Relaxed structures from a DFT study of Y on Hf's site in a stack of orthorhombic Hf0.5Zr0.5O2 between TiN(111) electrodes with 5.6 more O per nm²

They can include metastable forms and reference structures, such as a clean host or a free molecule. Learned potentials proposed many of the starting structures, and made any amorphous part.

A periodic cell (Hf35N60O162Ti80YZr36), relaxed in r2SCAN:
374
Lattice="15.1531 0 0 0 10.5307 0 -0.4786 1.3889 25.1728" pbc="T T T"
Ti 1.708 2.494 0.027
Ti 7.684 2.529 0.012
Ti 4.657 2.564 0.012
Ti 9.156 5.083 0.028
Ti 12.273 5.252 0.009
Ti 1.679 7.773 0.04
Ti 4.645 7.84 0.007
Ti 7.717 7.801 0.006
Ti 10.723 7.821 0.026
Ti 9.178 10.35 0.039
Ti 3.162 10.374 0.043
Ti 3.199 5.128 0.067
N 13.764 0.841 1.049
N 12.238 3.461 0.998
N 1.655 0.771 1.129
N 4.672 0.791 1.119
N 7.683 0.777 1.129
N 10.704 0.774 1.098
N 0.171 3.441 1.074
N 6.179 3.437 1.112
N 1.643 6.031 1.117
N 7.686 6.05 1.127
N 10.726 6.021 1.07
N 4.678 6.075 1.14
N 13.769 6.092 1.099
N 0.122 8.708 1.076
N 6.19 8.701 1.108
N 12.256 8.726 1.087
N 3.176 3.403 1.163
N 9.178 3.378 1.162
N 9.207 8.648 1.156
N 3.161 8.666 1.164
Ti 12.261 1.698 2.245
Ti 13.774 4.321 2.24
Ti 0.112 1.671 2.269
Ti 3.15 1.665 2.304
Ti 6.179 1.673 2.305
Ti 9.21 1.659 2.296
Ti 1.647 4.301 2.294
Ti 4.684 4.295 2.326
Ti 7.681 4.288 2.324
Ti 10.716 4.284 2.264
Ti 0.106 6.94 2.28
Ti 3.18 6.946 2.322
Ti 6.181 6.939 2.309
Ti 9.209 6.936 2.303
Ti 12.266 6.961 2.292
Ti 1.647 9.571 2.294
Ti 4.674 9.558 2.315
Ti 7.699 9.551 2.335
Ti 10.72 9.565 2.29
Ti 13.758 9.597 2.271
N 1.634 2.55 3.533
N 10.733 2.553 3.515
N 13.768 2.565 3.5
N 0.115 5.19 3.52
N 9.206 5.172 3.543
N 12.252 5.197 3.503
N 1.627 7.816 3.534
N 10.734 7.816 3.545
N 13.76 7.833 3.52
N 0.115 10.458 3.524
N 12.249 10.469 3.508
N 4.671 2.533 3.562
N 7.69 2.53 3.565
N 3.155 5.182 3.554
N 6.181 5.169 3.569
N 4.679 7.807 3.573
N 7.699 7.797 3.573
N 3.156 10.447 3.552
N 6.181 10.428 3.564
N 9.209 10.434 3.557
Ti 12.267 3.449 4.73
Ti 1.617 0.806 4.777
Ti 4.676 0.783 4.812
Ti 7.67 0.773 4.807
Ti 10.744 0.802 4.766
Ti 13.758 0.814 4.758
Ti 0.12 3.439 4.764
Ti 3.152 3.422 4.801
Ti 6.181 3.403 4.814
Ti 9.206 3.428 4.782
Ti 4.666 6.039 4.805
Ti 7.688 6.044 4.821
Ti 1.619 6.071 4.78
Ti 10.723 6.062 4.767
Ti 13.769 6.073 4.768
Ti 0.111 8.698 4.774
Ti 3.15 8.691 4.794
Ti 6.195 8.656 4.831
Ti 9.207 8.683 4.814
Ti 12.244 8.718 4.773
N 12.253 1.705 5.923
N 1.624 4.325 5.947
N 10.738 4.35 5.906
N 1.625 9.594 5.947
N 6.157 1.616 6.028
N 0.123 1.678 5.972
N 3.146 1.692 5.956
N 9.232 1.689 5.971
N 4.646 4.285 5.978
N 7.699 4.265 6.019
N 13.763 4.315 5.964
N 0.128 6.944 5.964
N 6.183 6.873 6.038
N 9.221 6.905 5.983
N 3.15 6.964 5.963
N 12.246 6.971 5.955
N 4.647 9.555 5.983
N 10.726 9.605 5.979
N 13.74 9.599 5.956
N 7.738 9.54 6.052
Ti 1.667 2.585 7.046
Ti 10.789 2.668 6.972
Ti 3.121 5.218 7.046
Ti 12.198 5.195 7.029
Ti 1.659 7.851 7.048
Ti 3.112 10.491 7.048
Ti 12.245 10.474 7.042
Ti 7.668 2.473 7.098
Ti 4.64 2.565 7.098
Ti 13.748 2.551 7.061
Ti 6.156 5.066 7.12
Ti 0.13 5.204 7.06
Ti 9.255 5.152 7.092
Ti 4.667 7.833 7.09
Ti 10.725 7.828 7.062
Ti 13.777 7.841 7.057
Ti 6.167 10.325 7.124
Ti 0.109 10.444 7.07
Ti 9.269 10.538 7.062
Ti 7.716 7.732 7.152
O 1.593 0.856 8.312
O 3.142 3.501 8.282
O 12.296 3.516 8.312
O 1.607 6.125 8.32
O 10.807 6.082 8.26
O 3.144 8.768 8.273
O 12.315 8.789 8.296
O 9.275 3.347 8.414
O 6.224 8.465 8.443
O 4.514 0.646 8.52
O 7.417 0.752 8.497
O 13.922 0.776 8.512
O 6.291 3.268 8.485
O -0.033 3.401 8.499
O 7.486 5.846 8.503
O 4.545 5.893 8.527
O 13.975 6.06 8.529
O -0.023 8.676 8.51
O 9.183 8.035 8.661
O 9.912 10.462 8.844
Hf 0.482 1.778 9.806
Y 10.552 1.844 9.829
Hf 13.437 4.395 9.814
Hf 0.467 7.03 9.804
Hf 13.428 9.658 9.832
Hf 5.887 1.526 9.875
Hf 8.046 4.185 9.906
Hf 5.901 6.842 9.879
Hf 8.285 9.59 9.859
Hf 3.328 4.58 10.03
Hf 10.559 7.149 10.03
Hf 3.327 9.833 10.027
O 12.091 5.762 10.63
O 1.848 8.433 10.645
O 1.86 3.169 10.652
O 9.247 5.721 10.73
O 12.113 11.011 10.718
O 4.611 3.138 10.787
O 4.612 8.391 10.777
O 12.028 8.465 10.827
O 6.667 10.393 10.802
O 1.937 0.629 10.858
O 7.216 2.571 10.932
O 12.051 3.26 10.896
O 6.674 5.203 10.922
O 1.915 5.885 10.863
O 7.253 7.85 10.914
O 14.537 3.165 11.13
O 14.516 8.425 11.15
O 9.231 11.014 11.122
O 14.606 11.056 11.124
O 14.578 5.799 11.156
O 9.497 8.602 11.243
O 4.464 0.662 11.264
O 9.462 3.321 11.307
O 4.451 5.933 11.257
Zr 3.1 2.106 12.091
Zr 10.877 4.643 12.105
Zr 3.096 7.372 12.091
Zr 13.036 1.894 12.152
Zr 0.915 4.539 12.181
Zr 13.042 7.168 12.16
Zr 0.928 9.81 12.171
Zr 10.865 10 12.157
O 10.655 6.753 12.305
Zr 5.491 4.329 12.426
Zr 8.445 7.016 12.389
Zr 5.526 9.602 12.387
Zr 8.48 1.772 12.501
O 1.677 3.05 13.441
O 11.853 3.177 13.442
O 12.438 5.615 13.386
O 2.145 5.84 13.435
O 7.107 5.757 13.437
O 1.676 8.325 13.444
O 6.906 8.376 13.434
O 11.923 8.491 13.437
O 7.062 11.004 13.409
O 2.14 11.1 13.439
O 6.901 3.132 13.474
O 12.365 10.951 13.455
O 4.341 2.657 13.7
O 4.343 7.921 13.695
O 14.226 2.435 13.896
O -0.159 5.048 13.949
O 9.727 5.137 13.851
O 14.229 7.688 13.885
O -0.194 10.334 13.908
O 9.705 10.483 13.866
O 4.733 5.234 14.101
O 9.193 7.818 14.144
O 4.73 10.495 14.084
O 9.209 2.548 14.239
Hf 10.944 1.576 14.639
Hf 10.937 6.841 14.564
Hf 0.736 1.553 14.705
Hf 5.855 1.617 14.721
Hf 3.045 4.234 14.656
Hf 13.278 4.172 14.681
Hf 0.744 6.823 14.703
Hf 5.864 6.888 14.722
Hf 3.054 9.5 14.655
Hf 8.119 9.514 14.73
Hf 13.273 9.464 14.694
Hf 8.125 4.259 14.766
O 11.876 2.973 15.933
O 12.222 5.609 15.863
O 11.857 8.229 15.909
O 12.232 10.856 15.947
O 1.766 2.951 15.958
O 6.781 3.005 16.014
O 2.125 5.59 15.971
O 7.147 5.645 15.989
O 1.774 8.218 15.964
O 6.8 8.273 15.997
O 2.118 10.851 15.979
O 7.163 10.914 15.969
O 4.125 3.705 16.419
O 9.859 6.352 16.38
O 4.138 8.971 16.413
O -0.266 1.036 16.471
O 4.802 1.117 16.501
O 9.881 1.092 16.483
O 14.247 3.678 16.481
O -0.257 6.308 16.465
O 4.805 6.389 16.5
O 14.266 8.945 16.458
O 9.14 9.03 16.521
O 9.124 3.768 16.561
Zr 13.21 1.921 17.223
Zr 8.213 1.958 17.248
Zr 10.857 4.592 17.166
Zr 8.233 7.211 17.245
Zr 13.216 7.205 17.178
Zr 10.837 9.847 17.223
Zr 3.131 1.952 17.273
Zr 0.751 4.566 17.255
Zr 5.764 4.586 17.27
Zr 3.139 7.217 17.266
Zr 0.751 9.836 17.281
Zr 5.777 9.853 17.252
O 12.219 5.841 18.423
O 11.835 3.205 18.476
O 7.159 5.891 18.537
O 11.862 8.468 18.474
O 7.163 11.143 18.529
O 12.215 11.11 18.538
O 1.766 3.248 18.571
O 6.81 3.263 18.588
O 2.106 5.876 18.563
O 1.785 8.518 18.577
O 6.801 8.523 18.584
O 2.096 11.154 18.581
O 9.824 5.181 18.916
O 14.257 7.826 18.945
O 9.184 2.527 19.029
O 14.256 2.52 18.96
O 4.157 2.58 19.029
O -0.288 5.18 18.989
O 4.734 5.2 19.008
O 4.166 7.844 19.023
O 9.21 7.812 18.989
O -0.28 10.434 19.039
O 9.833 10.422 19.012
O 4.744 10.468 18.995
Hf 13.174 4.263 19.696
Hf 10.908 6.898 19.717
Hf 10.859 1.65 19.765
Hf 0.716 1.66 19.814
Hf 5.832 1.664 19.766
Hf 3.097 4.29 19.831
Hf 8.22 4.3 19.785
Hf 0.712 6.919 19.761
Hf 5.832 6.926 19.775
Hf 3.14 9.549 19.828
Hf 8.185 9.535 19.797
Hf 13.181 9.516 19.754
O 12.198 5.608 20.94
O 11.842 2.982 21.043
O 11.824 8.252 21.035
O 7.123 5.584 21.084
O 7.13 10.861 21.079
O 12.214 10.928 21.137
O 1.704 2.982 21.167
O 6.763 2.988 21.19
O 2.09 5.627 21.169
O 6.804 8.224 21.206
O 1.692 8.254 21.173
O 2.133 10.875 21.172
O 9.733 6.266 21.306
O 14.208 3.639 21.359
O -0.327 6.346 21.414
O 4.752 6.293 21.428
O 14.165 8.965 21.434
O 9.761 11.538 21.424
O 4.768 11.56 21.43
O 4.124 3.649 21.547
O 9.22 3.639 21.464
O 9.214 8.894 21.492
O -0.299 11.547 21.527
O 4.136 8.885 21.55
Zr 8.209 1.934 22.234
Zr 10.827 9.816 22.225
Zr 3.162 1.928 22.259
Zr 13.271 2.051 22.33
Zr 10.854 4.675 22.283
Zr 3.148 7.124 22.3
Zr 8.232 7.097 22.28
Zr 0.61 9.795 22.257
Zr 0.475 4.69 22.353
Zr 5.704 4.673 22.379
Zr 5.705 9.921 22.383
Zr 13.267 7.233 22.486
O 11.717 6.249 23.312
O 14.055 5.463 23.603
O 11.822 3.181 23.734
O 11.822 8.754 23.737
O -0.308 3.002 23.83
O 9.569 5.317 23.798
O 7.014 5.811 23.766
O -0.283 8.382 23.821
O 7.157 11.004 23.783
O 5.698 3.187 23.907
O 1.427 5.684 23.925
O 4.202 5.712 23.865
O 5.699 8.47 23.924
O 1.199 10.891 23.936
O 4.201 10.959 23.864
O 13.294 11.145 23.883
O 8.633 2.853 24.002
O 2.709 2.964 23.973
O 8.691 8.185 23.989
O 2.694 8.265 23.966
O 10.204 10.886 23.965
Ti 13.369 3.999 25.071
Ti -0.36 6.605 25.101
Ti 13.285 9.233 25.105
Ti -0.315 11.877 25.142
Ti 11.753 11.869 25.147
Ti 10.162 3.907 25.164
Ti 5.671 6.595 25.166
Ti 5.696 11.852 25.156
